Relaxed structures: P63/mmc Mg(0001) on Pa-3 PdAs2(111)

7 cells of Mg(0001) on 1 of PdAs2(111), with [41-50] along [10-1]; the film is strained by +2.2% and +2.2% in the plane and −1.0% along its normal. The learned potential PET-MAD placed the film on the substrate, for up to three pairs of terminations. DFT then relaxed up to 6 Å on each side of the interface, with the rest of the substrate held and the rest of the film rigid, and the same atoms of each slab alone.

The interface (As32Mg35Pd16), relaxed in r2SCAN+rVV10:
83
Lattice="8.4995 0 0 -4.2497 7.3608 0 0 0 38.4" pbc="T T F"
As 5.964 0.062 6.809
As 1.323 2.158 6.819
As 5.46 5.129 6.815
As -0.991 1.809 7.727
As 3.175 5.602 7.733
As -2.186 7.305 7.732
As 4.249 2.454 8.17
Pd 4.352 0.031 8.886
Pd 2.1 3.576 8.887
Pd 6.297 3.754 8.886
Pd -4.25 7.36 9.18
As -0.001 4.907 9.432
As 6.338 0.121 10.352
As 1.186 1.809 10.353
As 5.224 5.425 10.354
As 3.174 0.647 11.077
As 6.354 2.423 11.077
As 3.222 4.289 11.078
As 0 4.907 11.916
Pd 0 2.454 12.44
Pd 4.25 2.454 12.44
Pd -2.125 6.134 12.44
Pd 2.125 6.134 12.44
As 0 0 12.964
As 5.238 0.571 13.771
As 2.125 2.539 13.771
As 5.386 4.251 13.771
As -1.143 3.103 14.572
As 2.137 4.812 14.571
As -0.973 6.784 14.574
As 4.253 7.345 15.373
Pd 2.123 1.228 15.883
Pd 6.394 1.208 15.901
Pd 0.007 4.888 15.89
Pd 4.257 4.902 15.932
As 4.256 2.443 16.437
As 1.026 3.044 17.244
As 1.199 6.66 17.241
As -2.124 4.948 17.281
As -0.889 1.814 18.002
As -2.204 7.262 17.986
As 3.202 5.603 18.158
As 4.224 2.406 18.896
Pd -0.097 7.299 19.272
Pd 6.415 3.538 19.398
Pd 2.158 3.684 19.433
Pd 0.076 0.052 19.56
As 0.064 4.95 20.034
Mg 6.281 0.979 20.316
Mg 2.238 1.315 20.623
Mg -2.523 5.709 20.798
Mg -0.22 2.738 21.248
Mg 2.833 5.599 21.163
Mg 4.571 3.125 21.486
Mg 0.065 6.871 21.87
Mg 0.45 0.259 23.03
Mg 3.452 1.389 23.937
Mg 6.566 2.349 23.867
Mg 1.124 3.482 23.902
Mg 4.135 4.601 23.986
Mg -1.393 5.505 23.993
Mg 1.837 6.627 24.077
Mg 7.201 0.679 26.489
Mg 1.737 1.731 26.489
Mg 4.772 2.782 26.489
Mg -0.692 3.834 26.489
Mg 2.344 4.885 26.489
Mg -3.12 5.937 26.489
Mg -0.085 6.988 26.489
Mg 0.528 0.327 29.078
Mg 3.563 1.378 29.078
Mg 6.599 2.43 29.078
Mg 1.135 3.481 29.078
Mg 4.17 4.533 29.078
Mg -1.294 5.585 29.078
Mg 1.742 6.636 29.078
Mg 7.203 0.68 31.667
Mg 1.739 1.731 31.667
Mg 4.774 2.783 31.667
Mg -0.69 3.834 31.667
Mg 2.346 4.886 31.667
Mg -3.118 5.937 31.667
Mg -0.083 6.989 31.667

The strained slab of P63/mmc Mg(0001) alone (Mg35), relaxed in r2SCAN+rVV10:
35
Lattice="8.4995 0 0 -4.2497 7.3608 0 0 0 24" pbc="T T F"
Mg 7.183 0.658 6.809
Mg 1.719 1.71 6.809
Mg 4.754 2.762 6.809
Mg -0.709 3.813 6.809
Mg 2.326 4.864 6.809
Mg -3.138 5.916 6.809
Mg -0.103 6.968 6.808
Mg 0.489 0.308 9.434
Mg 3.525 1.359 9.434
Mg 6.56 2.411 9.434
Mg 1.096 3.462 9.435
Mg 4.132 4.514 9.435
Mg -1.332 5.565 9.434
Mg 1.703 6.617 9.434
Mg 7.177 0.66 11.987
Mg 1.713 1.712 11.987
Mg 4.749 2.763 11.987
Mg -0.715 3.815 11.987
Mg 2.32 4.866 11.987
Mg -3.144 5.918 11.987
Mg -0.108 6.969 11.987
Mg 0.504 0.308 14.575
Mg 3.54 1.359 14.575
Mg 6.575 2.411 14.575
Mg 1.111 3.463 14.575
Mg 4.147 4.514 14.575
Mg -1.317 5.566 14.575
Mg 1.718 6.617 14.575
Mg 7.179 0.661 17.165
Mg 1.715 1.712 17.165
Mg 4.751 2.764 17.165
Mg -0.714 3.815 17.165
Mg 2.322 4.867 17.165
Mg -3.142 5.918 17.165
Mg -0.106 6.97 17.165

The interface (As32Mg35Pd16), relaxed in r2SCAN+rVV10:
83
Lattice="8.4995 0 0 -4.2497 7.3608 0 0 0 38.4" pbc="T T F"
As 4.25 2.45 6.752
As 2.139 0.982 7.176
As 6.575 1.349 7.174
As 4.037 5.025 7.179
Pd 0.005 0.003 8.189
Pd 4.275 0.147 8.205
Pd 2.243 3.59 8.2
Pd 6.234 3.623 8.199
As -0.001 4.905 8.533
As 6.374 0.096 9.485
As 1.146 1.802 9.486
As 5.235 5.468 9.482
As 3.124 0.646 10.321
As 6.382 2.385 10.32
As 3.246 4.333 10.318
As 0.001 4.908 10.997
Pd 4.251 2.454 11.645
Pd -0.009 2.468 11.662
Pd -2.107 6.137 11.658
Pd 2.119 6.118 11.659
As 0 0 12.179
As 5.238 0.571 12.986
As 2.125 2.539 12.986
As 5.386 4.251 12.986
As -1.136 3.11 13.793
As 2.125 4.822 13.793
As -0.989 6.79 13.793
As 0 0 14.6
Pd 2.118 1.219 15.131
Pd 6.385 1.227 15.128
Pd 0.004 4.91 15.113
Pd 4.245 4.917 15.13
As 4.252 2.453 15.604
As 1.028 3.056 16.453
As -2.124 4.954 16.452
As 1.072 6.735 16.45
As 3.071 5.601 17.246
As -0.964 1.918 17.255
As -2.15 7.238 17.265
As 4.246 2.441 18.02
Pd 4.191 0.031 18.607
Pd 8.472 0.016 18.584
Pd 6.347 3.639 18.59
Pd 2.18 3.711 18.573
As 0.002 4.92 19.267
As 6.267 0.754 19.966
As 1.704 1.578 19.982
As 4.652 5.072 19.957
Mg -1.653 5.574 21.331
Mg 8.478 0.005 21.36
Mg 3.735 0.858 21.405
Mg 5.845 2.857 21.432
Mg 0.204 3.203 21.37
Mg 3.049 3.681 21.45
Mg 1.335 6.008 21.398
Mg 4.779 5.579 23.846
Mg 6.659 0.422 23.877
Mg 1.253 1.393 23.867
Mg 4.221 2.465 24.025
Mg -1.231 3.546 23.999
Mg 1.78 4.562 24.014
Mg -0.603 6.662 23.982
Mg 3.003 1.047 26.501
Mg 6.039 2.099 26.501
Mg 0.575 3.15 26.501
Mg 3.61 4.202 26.501
Mg -1.854 5.253 26.501
Mg 1.182 6.305 26.501
Mg 4.217 7.357 26.501
Mg 6.647 0.341 29.09
Mg 1.183 1.392 29.09
Mg 4.218 2.444 29.09
Mg -1.246 3.495 29.09
Mg 1.79 4.547 29.09
Mg 4.825 5.599 29.09
Mg -0.639 6.65 29.09
Mg 3.004 1.046 31.678
Mg 6.04 2.098 31.678
Mg 0.576 3.149 31.678
Mg 3.611 4.201 31.678
Mg -1.853 5.252 31.678
Mg 1.183 6.304 31.678
Mg 4.219 7.355 31.678

The interface (As32Mg35Pd16), relaxed in r2SCAN+rVV10:
83
Lattice="8.4995 0 0 -4.2497 7.3608 0 0 0 38.4" pbc="T T F"
As 4.246 7.359 6.783
Pd 2.059 1.185 7.366
Pd 6.438 1.186 7.364
Pd -0.002 4.902 7.409
Pd 4.238 4.981 7.366
As 4.248 2.452 7.64
As 1.042 3.054 8.528
As -2.129 4.93 8.521
As 1.079 6.73 8.525
As -0.935 1.91 9.403
As 3.059 5.601 9.409
As -2.126 7.209 9.405
As 4.249 2.455 10.094
Pd 4.259 0.004 10.739
Pd 2.124 3.673 10.738
Pd 6.366 3.685 10.735
Pd 0 0.001 10.769
As -0.002 4.907 11.268
As 6.375 0.085 12.075
As 1.136 1.797 12.075
As 5.238 5.478 12.075
As 3.113 0.656 12.882
As 6.375 2.368 12.882
As 3.261 4.336 12.882
As 0 4.907 13.689
Pd 0 2.454 14.213
Pd 4.25 2.454 14.213
Pd -2.125 6.134 14.213
Pd 2.125 6.134 14.213
As 0.002 0.001 14.729
As 5.216 0.58 15.547
As 2.136 2.561 15.547
As 5.401 4.229 15.546
As -1.128 3.095 16.36
As 2.132 4.833 16.357
As -0.997 6.798 16.367
As 8.49 0.005 17.132
Pd 6.338 1.217 17.649
Pd 2.125 1.268 17.64
Pd 4.283 4.891 17.64
Pd 0 4.91 17.743
As 4.249 2.458 18.502
As 0.976 3.005 19.124
As -2.129 5.008 19.119
As 1.172 6.71 19.116
As 2.18 -0.001 19.734
As 3.209 5.504 19.749
As 7.414 1.842 19.784
Mg -0.004 4.913 20.927
Mg 4.064 0.732 21.23
Mg 2.858 3.511 21.246
Mg 5.869 3.15 21.264
Mg 0.813 1.488 21.521
Mg -3.337 5.922 21.529
Mg 2.537 7.28 21.55
Mg -0.612 3.156 23.845
Mg 1.784 5.243 23.846
Mg -1.22 6.286 23.822
Mg 5.438 1.07 23.97
Mg 2.443 2.085 23.983
Mg 4.805 4.176 23.968
Mg 4.227 7.344 24.066
Mg 3.622 0.712 26.476
Mg 0.587 1.764 26.476
Mg 6.051 2.815 26.476
Mg 3.015 3.867 26.476
Mg -0.02 4.918 26.476
Mg -3.056 5.97 26.476
Mg 2.408 7.021 26.476
Mg 8.475 0.015 29.064
Mg 5.439 1.066 29.064
Mg 2.404 2.118 29.064
Mg -0.632 3.169 29.064
Mg 4.832 4.221 29.064
Mg 1.797 5.272 29.064
Mg -1.239 6.324 29.064
Mg 3.622 0.714 31.653
Mg 0.586 1.765 31.653
Mg 6.05 2.817 31.653
Mg 3.015 3.868 31.653
Mg -0.021 4.92 31.653
Mg -3.057 5.971 31.653
Mg 2.407 7.023 31.653
